Relaxed structures: P63/mmc WSe2(0001) on R-3m GeSb2Te4(0001)

7 cells of WSe2(0001) on 4 of GeSb2Te4(0001), with [1-540] along [1-210]; the film is strained by −2.4% and −2.4% in the plane and +1.6% along its normal. The learned potential PET-MAD placed the film on the substrate, for up to three pairs of terminations. DFT then relaxed up to 6 Å on each side of the interface, with the rest of the substrate held and the rest of the film rigid, and the same atoms of each slab alone.

The strained slab of P63/mmc WSe2(0001) alone (56 Se and 28 W atoms), relaxed in r2SCAN+rVV10:
84
Lattice="8.5197 0 0 -4.2598 7.3783 0 0 0 38.4" pbc="T T F"
Se 4.974 0.566 7.488
Se -0.503 1.62 7.488
Se 2.54 2.674 7.488
Se 5.583 3.728 7.488
Se 0.106 4.782 7.488
Se 3.148 5.836 7.488
Se -2.328 6.89 7.488
W 6.798 0.214 9.182
W 1.322 1.268 9.182
W 4.364 2.322 9.181
W -1.113 3.377 9.182
W 1.93 4.431 9.182
W 4.973 5.485 9.182
W -0.504 6.539 9.182
Se 4.974 0.566 10.877
Se -0.503 1.619 10.877
Se 2.54 2.674 10.877
Se 5.583 3.728 10.877
Se 0.106 4.782 10.877
Se 3.149 5.836 10.877
Se -2.328 6.89 10.877
Se 6.795 0.212 14.182
Se 1.319 1.266 14.182
Se 4.361 2.32 14.182
Se -1.116 3.374 14.182
Se 1.927 4.428 14.182
Se 4.97 5.482 14.182
Se -0.507 6.536 14.182
W 4.969 0.564 15.877
W -0.508 1.618 15.877
W 2.535 2.672 15.877
W 5.578 3.726 15.877
W 0.101 4.78 15.877
W 3.144 5.834 15.877
W -2.333 6.888 15.877
Se 6.796 0.212 17.571
Se 1.319 1.266 17.571
Se 4.362 2.321 17.571
Se -1.115 3.375 17.571
Se 1.927 4.429 17.571
Se 4.97 5.483 17.571
Se -0.507 6.537 17.571
Se 4.973 0.566 20.824
Se -0.503 1.62 20.824
Se 2.539 2.674 20.824
Se 5.582 3.728 20.824
Se 0.105 4.782 20.824
Se 3.148 5.836 20.824
Se -2.329 6.89 20.824
W 6.8 0.214 22.518
W 1.323 1.268 22.518
W 4.365 2.323 22.518
W -1.112 3.377 22.518
W 1.931 4.431 22.518
W 4.974 5.485 22.518
W -0.503 6.539 22.518
Se 4.974 0.566 24.213
Se -0.503 1.619 24.213
Se 2.54 2.674 24.213
Se 5.583 3.728 24.213
Se 0.106 4.782 24.213
Se 3.149 5.836 24.213
Se -2.328 6.89 24.213
Se 6.801 0.202 27.538
Se 1.324 1.256 27.538
Se 4.367 2.31 27.538
Se -1.11 3.364 27.538
Se 1.933 4.418 27.538
Se 4.976 5.472 27.538
Se -0.501 6.526 27.538
W 4.975 0.555 29.229
W -0.502 1.609 29.229
W 2.541 2.663 29.229
W 5.584 3.717 29.229
W 0.107 4.771 29.229
W 3.149 5.825 29.229
W -2.327 6.879 29.229
Se 6.804 0.203 30.924
Se 1.327 1.257 30.924
Se 4.37 2.311 30.924
Se -1.107 3.365 30.924
Se 1.936 4.42 30.924
Se 4.979 5.473 30.924
Se -0.498 6.527 30.924
